Relaxed structures from a DFT study of Pd on Rh's site at the antiphase boundary on (110) in RhAl (Pm-3m)

They can include metastable forms and reference structures, such as a clean host or a free molecule. Learned potentials proposed many of the starting structures, and made any amorphous part.

A guest at one site (Al66PdRh65), relaxed in r2SCAN:
132
Lattice="0 8.4251 0 -8.9361 0 0 -1.4894 0.828 23.3657" pbc="T T T"
Rh -8.933 1.665 0.918
Rh -5.955 1.665 0.918
Rh -2.976 1.665 0.918
Al -7.444 3.771 0.922
Al -4.465 3.771 0.921
Al -1.486 3.771 0.921
Rh -8.933 5.878 0.918
Rh -5.955 5.878 0.918
Rh -2.976 5.878 0.918
Al -7.444 7.983 0.922
Al -4.465 7.983 0.922
Al -1.487 7.983 0.922
Al -7.445 1.662 3.032
Al -4.466 1.662 3.032
Al -1.487 1.662 3.032
Rh -8.934 3.77 3.017
Rh -5.955 3.77 3.017
Rh -2.976 3.77 3.016
Al -7.444 5.875 3.032
Al -4.466 5.876 3.032
Al -1.487 5.876 3.032
Rh -8.934 7.982 3.018
Rh -5.955 7.982 3.018
Rh -2.976 7.982 3.017
Rh -8.935 1.659 5.115
Rh -5.955 1.659 5.114
Rh -2.977 1.66 5.113
Al -7.445 3.764 5.139
Al -4.464 3.765 5.138
Al -1.49 3.765 5.138
Rh -8.935 5.873 5.114
Rh -5.956 5.873 5.114
Rh -2.977 5.873 5.113
Al -7.445 7.978 5.142
Al -4.466 7.977 5.142
Al -1.487 7.977 5.142
Rh -8.938 3.754 7.193
Rh -5.952 3.754 7.192
Rh -2.977 3.754 7.196
Rh -8.934 7.966 7.203
Rh -5.957 7.966 7.203
Rh -2.977 7.966 7.198
Al -7.444 1.645 7.27
Al -4.464 1.646 7.271
Al -1.489 1.646 7.27
Al -7.444 5.861 7.266
Al -4.464 5.859 7.271
Al -1.488 5.859 7.271
Rh -8.937 1.583 9.304
Rh -5.949 1.583 9.305
Rh -2.975 1.577 9.304
Al -7.445 3.703 9.333
Rh -8.928 5.784 9.305
Rh -5.958 5.784 9.305
Rh -2.975 5.785 9.306
Al -4.464 3.696 9.386
Al -1.491 3.696 9.386
Al -7.445 7.915 9.386
Al -4.462 7.909 9.382
Al -1.492 7.909 9.382
Al -8.958 0.436 11.601
Al -5.927 0.436 11.601
Al -2.974 0.471 11.605
Al -8.962 4.702 11.611
Al -5.923 4.702 11.611
Al -2.974 4.668 11.608
Pd -7.445 2.573 11.667
Rh -4.476 2.587 11.7
Rh -1.479 2.586 11.701
Rh -7.445 6.798 11.694
Rh -4.455 6.798 11.695
Rh -1.499 6.798 11.694
Al -8.948 2.511 13.746
Al -5.938 2.511 13.746
Al -2.976 2.513 13.73
Al -8.933 6.727 13.726
Al -5.954 6.727 13.725
Al -2.975 6.725 13.732
Rh -7.442 4.607 13.777
Rh -4.465 4.618 13.798
Rh -1.483 4.618 13.798
Rh -7.442 8.844 13.781
Rh -4.464 8.831 13.796
Rh -1.484 8.831 13.796
Rh -7.442 2.499 15.877
Rh -4.461 2.499 15.887
Rh -1.488 2.499 15.887
Al -8.93 4.607 15.853
Al -5.955 4.607 15.853
Al -2.974 4.608 15.857
Rh -7.442 6.712 15.877
Rh -4.465 6.712 15.881
Rh -1.483 6.712 15.881
Al -8.931 8.819 15.853
Al -5.954 8.819 15.853
Al -2.975 8.819 15.856
Al -8.932 2.497 17.965
Al -5.954 2.497 17.965
Al -2.975 2.497 17.969
Rh -7.443 4.602 17.976
Rh -4.465 4.603 17.978
Rh -1.485 4.603 17.978
Al -8.932 6.71 17.963
Al -5.954 6.71 17.963
Al -2.975 6.71 17.964
Rh -7.443 8.817 17.976
Rh -4.465 8.814 17.978
Rh -1.485 8.814 17.978
Rh -7.444 2.495 20.078
Rh -4.465 2.495 20.078
Rh -1.486 2.495 20.078
Al -8.933 4.602 20.074
Al -5.954 4.602 20.074
Al -2.975 4.602 20.074
Rh -7.443 6.707 20.076
Rh -4.465 6.707 20.077
Rh -1.486 6.707 20.077
Al -8.933 8.814 20.074
Al -5.954 8.814 20.074
Al -2.975 8.814 20.074
Al -8.933 2.494 22.181
Al -5.954 2.494 22.181
Al -2.976 2.494 22.181
Rh -7.444 4.601 22.18
Rh -4.465 4.6 22.18
Rh -1.486 4.6 22.181
Al -8.933 6.707 22.181
Al -5.954 6.707 22.181
Al -2.976 6.707 22.181
Rh -7.444 8.813 22.181
Rh -4.465 8.813 22.181
Rh -1.486 8.813 22.181

A guest at one site (Al66PdRh65), relaxed in r2SCAN:
132
Lattice="0 8.4251 0 -8.9361 0 0 -1.4894 0.828 23.3657" pbc="T T T"
Rh -8.933 1.665 0.919
Rh -5.955 1.666 0.919
Rh -2.976 1.665 0.919
Al -7.444 3.771 0.923
Al -4.465 3.771 0.923
Al -1.487 3.771 0.923
Rh -8.933 5.878 0.919
Rh -5.955 5.878 0.919
Rh -2.976 5.878 0.919
Al -7.444 7.984 0.924
Al -4.465 7.984 0.924
Al -1.487 7.984 0.923
Al -7.445 1.663 3.032
Al -4.466 1.663 3.032
Al -1.487 1.663 3.032
Rh -8.934 3.77 3.018
Rh -5.955 3.77 3.018
Rh -2.976 3.77 3.017
Al -7.445 5.875 3.033
Al -4.466 5.875 3.032
Al -1.487 5.875 3.032
Rh -8.934 7.983 3.018
Rh -5.955 7.983 3.017
Rh -2.976 7.983 3.017
Rh -8.935 1.661 5.113
Rh -5.956 1.661 5.113
Rh -2.977 1.661 5.112
Al -7.445 3.766 5.141
Al -4.466 3.766 5.141
Al -1.488 3.766 5.141
Rh -8.935 5.873 5.114
Rh -5.956 5.873 5.114
Rh -2.977 5.874 5.113
Al -7.445 7.977 5.141
Al -4.466 7.978 5.14
Al -1.487 7.978 5.14
Rh -8.935 3.756 7.198
Rh -5.956 3.756 7.198
Rh -2.977 3.755 7.197
Rh -8.934 7.966 7.197
Rh -5.956 7.966 7.197
Rh -2.977 7.967 7.195
Al -7.444 1.647 7.263
Al -4.464 1.648 7.267
Al -1.488 1.648 7.267
Al -7.444 5.861 7.269
Al -4.466 5.859 7.271
Al -1.486 5.859 7.271
Rh -8.931 1.579 9.294
Rh -5.953 1.579 9.294
Rh -2.974 1.576 9.301
Rh -8.93 5.787 9.306
Rh -5.955 5.787 9.306
Rh -2.975 5.788 9.304
Al -7.445 3.695 9.379
Al -4.465 3.698 9.384
Al -1.489 3.698 9.384
Al -7.445 7.91 9.38
Al -4.461 7.907 9.374
Al -1.493 7.907 9.374
Al -8.959 0.459 11.568
Al -5.926 0.459 11.568
Al -2.975 0.462 11.603
Al -8.934 4.676 11.607
Al -5.951 4.675 11.607
Al -2.975 4.674 11.603
Rh -7.445 2.577 11.697
Rh -4.466 2.581 11.693
Rh -1.487 2.581 11.693
Rh -7.445 6.807 11.707
Rh -4.468 6.802 11.692
Rh -1.486 6.802 11.692
Al -8.955 2.543 13.722
Al -5.932 2.543 13.722
Al -2.975 2.506 13.724
Al -8.952 6.697 13.725
Al -5.934 6.697 13.725
Al -2.976 6.732 13.724
Rh -7.442 4.617 13.797
Rh -4.454 4.619 13.797
Rh -1.495 4.619 13.797
Pd -7.442 8.834 13.785
Rh -4.477 8.831 13.8
Rh -1.471 8.83 13.8
Rh -7.442 2.488 15.869
Rh -4.465 2.497 15.881
Rh -1.484 2.497 15.881
Al -8.932 4.606 15.856
Al -5.953 4.606 15.856
Al -2.975 4.607 15.859
Rh -7.443 6.72 15.87
Rh -4.464 6.713 15.881
Rh -1.485 6.713 15.88
Al -8.951 8.818 15.882
Al -5.935 8.818 15.882
Al -2.975 8.82 15.854
Al -8.932 2.497 17.966
Al -5.954 2.497 17.966
Al -2.975 2.498 17.967
Rh -7.443 4.601 17.977
Rh -4.466 4.602 17.977
Rh -1.485 4.602 17.977
Al -8.932 6.708 17.966
Al -5.954 6.708 17.966
Al -2.975 6.708 17.967
Rh -7.443 8.815 17.976
Rh -4.461 8.814 17.986
Rh -1.49 8.815 17.985
Rh -7.444 2.493 20.078
Rh -4.465 2.495 20.079
Rh -1.486 2.495 20.079
Al -8.933 4.601 20.075
Al -5.955 4.601 20.075
Al -2.975 4.601 20.075
Rh -7.444 6.709 20.078
Rh -4.465 6.706 20.079
Rh -1.486 6.706 20.079
Al -8.933 8.814 20.077
Al -5.954 8.814 20.077
Al -2.975 8.814 20.081
Al -8.933 2.494 22.182
Al -5.955 2.494 22.182
Al -2.976 2.495 22.182
Rh -7.444 4.601 22.181
Rh -4.465 4.6 22.182
Rh -1.486 4.6 22.182
Al -8.933 6.706 22.182
Al -5.954 6.706 22.182
Al -2.976 6.706 22.183
Rh -7.444 8.813 22.183
Rh -4.465 8.813 22.182
Rh -1.486 8.813 22.183

A guest at one site (Al66PdRh65), relaxed in r2SCAN:
132
Lattice="0 8.4251 0 -8.9361 0 0 -1.4894 0.828 23.3657" pbc="T T T"
Rh -8.933 1.666 0.92
Rh -5.955 1.666 0.922
Rh -2.976 1.666 0.92
Al -7.444 3.772 0.924
Al -4.465 3.772 0.924
Al -1.487 3.772 0.924
Rh -8.933 5.878 0.92
Rh -5.955 5.878 0.919
Rh -2.976 5.878 0.92
Al -7.444 7.984 0.924
Al -4.465 7.984 0.924
Al -1.487 7.983 0.924
Al -7.444 1.664 3.034
Al -4.466 1.664 3.034
Al -1.487 1.664 3.034
Rh -8.934 3.771 3.018
Rh -5.955 3.771 3.018
Rh -2.976 3.771 3.018
Al -7.445 5.876 3.033
Al -4.466 5.876 3.033
Al -1.487 5.876 3.033
Rh -8.934 7.983 3.018
Rh -5.955 7.983 3.018
Rh -2.976 7.983 3.018
Rh -8.935 1.662 5.114
Rh -5.956 1.662 5.114
Rh -2.977 1.662 5.113
Al -7.445 3.766 5.142
Al -4.466 3.766 5.142
Al -1.487 3.766 5.142
Rh -8.935 5.874 5.114
Rh -5.956 5.874 5.114
Rh -2.977 5.874 5.113
Al -7.445 7.979 5.143
Al -4.466 7.979 5.142
Al -1.487 7.979 5.142
Rh -8.934 3.756 7.198
Rh -5.956 3.756 7.198
Rh -2.977 3.756 7.197
Rh -8.935 7.968 7.198
Rh -5.956 7.968 7.198
Rh -2.977 7.968 7.197
Al -7.444 1.648 7.269
Al -4.466 1.648 7.268
Al -1.486 1.648 7.269
Al -7.444 5.861 7.269
Al -4.465 5.861 7.269
Al -1.487 5.861 7.27
Rh -8.932 1.576 9.301
Rh -5.954 1.575 9.301
Rh -2.975 1.574 9.298
Rh -8.932 5.789 9.301
Rh -5.953 5.789 9.301
Rh -2.975 5.791 9.301
Al -7.445 3.698 9.383
Al -4.465 3.699 9.379
Al -1.489 3.7 9.379
Al -7.445 7.911 9.381
Al -4.466 7.91 9.384
Al -1.488 7.91 9.384
Al -8.934 0.461 11.604
Al -5.951 0.461 11.604
Al -2.974 0.458 11.602
Al -8.934 4.673 11.602
Al -5.951 4.673 11.602
Al -2.974 4.678 11.602
Rh -7.445 2.584 11.692
Rh -4.458 2.585 11.678
Rh -1.496 2.585 11.678
Rh -7.445 6.797 11.688
Rh -4.469 6.797 11.693
Rh -1.484 6.797 11.693
Al -8.954 2.512 13.691
Al -5.933 2.512 13.691
Al -2.975 2.512 13.72
Al -8.932 6.725 13.721
Al -5.954 6.725 13.721
Al -2.975 6.724 13.72
Rh -7.442 4.612 13.804
Rh -4.464 4.613 13.796
Rh -1.484 4.613 13.796
Rh -7.442 8.836 13.804
Rh -4.463 8.833 13.797
Rh -1.485 8.833 13.797
Pd -7.443 2.497 15.873
Rh -4.477 2.498 15.882
Rh -1.472 2.498 15.882
Al -8.953 4.633 15.852
Al -5.933 4.633 15.852
Al -2.975 4.599 15.853
Rh -7.443 6.71 15.882
Rh -4.455 6.71 15.881
Rh -1.494 6.711 15.881
Al -8.951 8.792 15.853
Al -5.934 8.791 15.853
Al -2.975 8.825 15.853
Al -8.951 2.495 17.991
Al -5.935 2.495 17.991
Al -2.975 2.496 17.964
Rh -7.443 4.593 17.968
Rh -4.465 4.599 17.978
Rh -1.485 4.599 17.978
Al -8.932 6.708 17.967
Al -5.954 6.708 17.967
Al -2.975 6.709 17.967
Rh -7.443 8.821 17.969
Rh -4.465 8.816 17.977
Rh -1.485 8.817 17.977
Rh -7.444 2.494 20.075
Rh -4.461 2.494 20.086
Rh -1.49 2.494 20.086
Al -8.932 4.602 20.077
Al -5.955 4.602 20.077
Al -2.975 4.602 20.077
Rh -7.443 6.706 20.08
Rh -4.466 6.707 20.076
Rh -1.485 6.707 20.076
Al -8.932 8.812 20.077
Al -5.955 8.812 20.077
Al -2.975 8.812 20.077
Al -8.933 2.494 22.185
Al -5.954 2.494 22.185
Al -2.976 2.494 22.189
Rh -7.444 4.597 22.183
Rh -4.465 4.601 22.183
Rh -1.486 4.601 22.183
Al -8.933 6.706 22.183
Al -5.955 6.707 22.183
Al -2.976 6.706 22.183
Rh -7.444 8.816 22.182
Rh -4.465 8.812 22.183
Rh -1.486 8.812 22.183

A guest at one site (Al66PdRh65), relaxed in r2SCAN:
132
Lattice="0 8.4251 0 -8.9361 0 0 -1.4894 0.828 23.3657" pbc="T T T"
Rh -8.937 1.666 0.926
Rh -5.955 1.666 0.917
Rh -2.973 1.666 0.926
Al -7.443 3.773 0.926
Al -4.467 3.773 0.926
Al -1.487 3.772 0.925
Rh -8.934 5.879 0.918
Rh -5.955 5.878 0.929
Rh -2.976 5.879 0.918
Al -7.443 7.983 0.926
Al -4.467 7.983 0.926
Al -1.487 7.984 0.925
Al -7.445 1.664 3.037
Al -4.466 1.664 3.036
Al -1.487 1.664 3.039
Rh -8.934 3.772 3.02
Rh -5.955 3.768 3.021
Rh -2.976 3.772 3.019
Al -7.444 5.877 3.036
Al -4.466 5.877 3.036
Al -1.487 5.877 3.035
Rh -8.934 7.983 3.02
Rh -5.955 7.988 3.021
Rh -2.976 7.983 3.019
Rh -8.935 1.662 5.116
Rh -5.956 1.662 5.118
Rh -2.977 1.662 5.116
Al -7.445 3.767 5.145
Al -4.466 3.767 5.145
Al -1.487 3.767 5.145
Rh -8.934 5.875 5.116
Rh -5.956 5.875 5.115
Rh -2.977 5.875 5.116
Al -7.445 7.98 5.145
Al -4.466 7.98 5.145
Al -1.487 7.979 5.145
Rh -8.934 3.756 7.2
Rh -5.956 3.756 7.2
Rh -2.977 3.756 7.2
Rh -8.935 7.969 7.2
Rh -5.956 7.968 7.2
Rh -2.977 7.969 7.2
Al -7.444 1.649 7.272
Al -4.465 1.649 7.272
Al -1.487 1.649 7.272
Al -7.444 5.862 7.272
Al -4.465 5.862 7.271
Al -1.487 5.862 7.272
Rh -8.932 1.576 9.302
Rh -5.953 1.576 9.303
Rh -2.975 1.576 9.303
Rh -8.932 5.789 9.303
Rh -5.953 5.789 9.303
Rh -2.975 5.788 9.303
Al -7.445 3.699 9.386
Al -4.466 3.699 9.386
Al -1.488 3.699 9.386
Al -7.445 7.911 9.386
Al -4.466 7.911 9.386
Al -1.488 7.911 9.386
Al -8.932 0.461 11.606
Al -5.953 0.461 11.606
Al -2.974 0.461 11.606
Al -8.932 4.674 11.606
Al -5.953 4.674 11.606
Al -2.974 4.674 11.606
Rh -7.445 2.584 11.688
Rh -4.466 2.584 11.688
Rh -1.487 2.584 11.689
Rh -7.445 6.796 11.69
Rh -4.466 6.797 11.69
Rh -1.487 6.796 11.689
Al -8.933 2.511 13.72
Al -5.954 2.511 13.719
Al -2.975 2.511 13.717
Al -8.933 6.723 13.72
Al -5.954 6.723 13.72
Al -2.975 6.723 13.721
Rh -7.442 4.613 13.792
Rh -4.464 4.617 13.793
Rh -1.485 4.617 13.793
Rh -7.443 8.832 13.791
Rh -4.464 8.828 13.793
Rh -1.485 8.828 13.793
Al -8.931 4.607 15.847
Al -5.954 4.607 15.847
Al -2.975 4.606 15.848
Al -8.932 8.817 15.847
Al -5.954 8.817 15.847
Al -2.975 8.817 15.848
Rh -7.442 2.497 15.881
Rh -4.46 2.497 15.872
Rh -1.489 2.497 15.872
Rh -7.442 6.71 15.871
Rh -4.464 6.71 15.88
Rh -1.485 6.71 15.88
Al -8.949 2.496 17.936
Al -5.938 2.496 17.937
Al -2.975 2.496 17.962
Rh -7.443 4.6 17.979
Rh -4.465 4.599 17.977
Rh -1.485 4.599 17.977
Al -8.931 6.708 17.956
Al -5.955 6.708 17.956
Al -2.975 6.708 17.96
Rh -7.443 8.814 17.98
Rh -4.465 8.815 17.977
Rh -1.485 8.815 17.977
Pd -7.444 2.494 20.073
Rh -4.475 2.494 20.077
Rh -1.476 2.494 20.077
Al -8.95 4.624 20.072
Al -5.937 4.624 20.072
Al -2.976 4.593 20.073
Rh -7.444 6.706 20.076
Rh -4.458 6.706 20.077
Rh -1.493 6.706 20.077
Al -8.949 8.79 20.073
Al -5.938 8.79 20.072
Al -2.976 8.821 20.073
Al -8.949 2.494 22.205
Al -5.938 2.494 22.205
Al -2.976 2.494 22.18
Rh -7.444 4.598 22.177
Rh -4.466 4.598 22.181
Rh -1.486 4.598 22.181
Al -8.931 6.706 22.186
Al -5.956 6.706 22.186
Al -2.976 6.707 22.183
Rh -7.444 8.814 22.178
Rh -4.466 8.814 22.181
Rh -1.486 8.815 22.181

A guest at one site (Al66PdRh65), relaxed in r2SCAN:
132
Lattice="0 8.4251 0 -8.9361 0 0 -1.4894 0.828 23.3657" pbc="T T T"
Rh -8.933 1.665 0.919
Rh -5.955 1.666 0.916
Rh -2.977 1.665 0.919
Al -7.442 3.772 0.928
Al -4.467 3.772 0.928
Al -1.486 3.772 0.924
Rh -8.933 5.88 0.919
Rh -5.955 5.879 0.917
Rh -2.977 5.88 0.919
Al -7.46 7.984 0.946
Al -4.449 7.984 0.947
Al -1.486 7.984 0.922
Al -7.443 1.666 3.037
Al -4.467 1.666 3.037
Al -1.487 1.665 3.036
Rh -8.934 3.771 3.018
Rh -5.955 3.771 3.029
Rh -2.976 3.771 3.018
Al -7.443 5.875 3.037
Al -4.467 5.875 3.037
Al -1.487 5.876 3.036
Rh -8.937 7.984 3.025
Rh -5.955 7.984 3.016
Rh -2.973 7.984 3.025
Rh -8.935 1.663 5.116
Rh -5.956 1.659 5.118
Rh -2.977 1.663 5.116
Al -7.444 3.767 5.146
Al -4.466 3.767 5.146
Al -1.487 3.767 5.146
Rh -8.934 5.874 5.116
Rh -5.956 5.879 5.118
Rh -2.977 5.874 5.116
Al -7.445 7.979 5.147
Al -4.466 7.979 5.147
Al -1.487 7.979 5.149
Rh -8.934 3.756 7.201
Rh -5.956 3.756 7.201
Rh -2.977 3.756 7.201
Rh -8.934 7.969 7.201
Rh -5.956 7.968 7.203
Rh -2.977 7.969 7.201
Al -7.444 1.649 7.273
Al -4.465 1.649 7.273
Al -1.487 1.649 7.273
Al -7.444 5.862 7.273
Al -4.465 5.862 7.273
Al -1.487 5.861 7.273
Rh -8.932 1.576 9.304
Rh -5.953 1.576 9.304
Rh -2.975 1.576 9.304
Rh -8.932 5.788 9.304
Rh -5.953 5.788 9.304
Rh -2.974 5.788 9.304
Al -7.445 3.699 9.387
Al -4.466 3.698 9.387
Al -1.487 3.698 9.387
Al -7.445 7.911 9.388
Al -4.466 7.911 9.388
Al -1.487 7.911 9.387
Al -8.932 0.461 11.607
Al -5.953 0.462 11.607
Al -2.975 0.461 11.607
Al -8.932 4.674 11.607
Al -5.953 4.674 11.607
Al -2.975 4.674 11.607
Rh -7.445 2.585 11.69
Rh -4.466 2.584 11.691
Rh -1.488 2.584 11.69
Rh -7.445 6.796 11.69
Rh -4.466 6.796 11.691
Rh -1.488 6.796 11.691
Al -8.933 2.511 13.722
Al -5.954 2.511 13.722
Al -2.975 2.511 13.722
Al -8.933 6.723 13.722
Al -5.954 6.724 13.722
Al -2.976 6.723 13.722
Rh -7.442 4.616 13.794
Rh -4.464 4.616 13.794
Rh -1.485 4.616 13.794
Rh -7.443 8.829 13.791
Rh -4.464 8.829 13.793
Rh -1.485 8.829 13.793
Al -8.932 4.606 15.848
Al -5.954 4.606 15.848
Al -2.975 4.606 15.849
Al -8.932 8.818 15.848
Al -5.953 8.818 15.848
Al -2.975 8.818 15.845
Rh -7.442 2.494 15.877
Rh -4.464 2.498 15.878
Rh -1.485 2.498 15.878
Rh -7.443 6.714 15.876
Rh -4.464 6.709 15.878
Rh -1.485 6.709 15.878
Al -8.931 2.497 17.958
Al -5.955 2.497 17.958
Al -2.975 2.496 17.959
Rh -7.443 4.601 17.966
Rh -4.464 4.601 17.977
Rh -1.486 4.601 17.977
Al -8.931 6.707 17.958
Al -5.955 6.707 17.958
Al -2.975 6.708 17.959
Rh -7.443 8.813 17.978
Rh -4.461 8.813 17.969
Rh -1.489 8.813 17.969
Al -8.949 8.813 20.048
Al -5.938 8.813 20.048
Rh -7.444 2.494 20.078
Rh -4.465 2.492 20.076
Rh -1.486 2.492 20.076
Al -8.931 4.601 20.066
Al -5.956 4.601 20.066
Al -2.976 4.601 20.07
Rh -7.443 6.707 20.078
Rh -4.465 6.708 20.076
Rh -1.486 6.708 20.075
Al -2.976 8.813 20.073
Al -8.949 2.517 22.18
Al -5.938 2.517 22.18
Al -2.976 2.486 22.18
Rh -7.444 4.6 22.18
Rh -4.458 4.6 22.18
Rh -1.493 4.6 22.18
Al -8.949 6.684 22.18
Al -5.938 6.684 22.18
Al -2.976 6.714 22.18
Pd -7.444 8.813 22.18
Rh -4.474 8.813 22.18
Rh -1.477 8.813 22.18
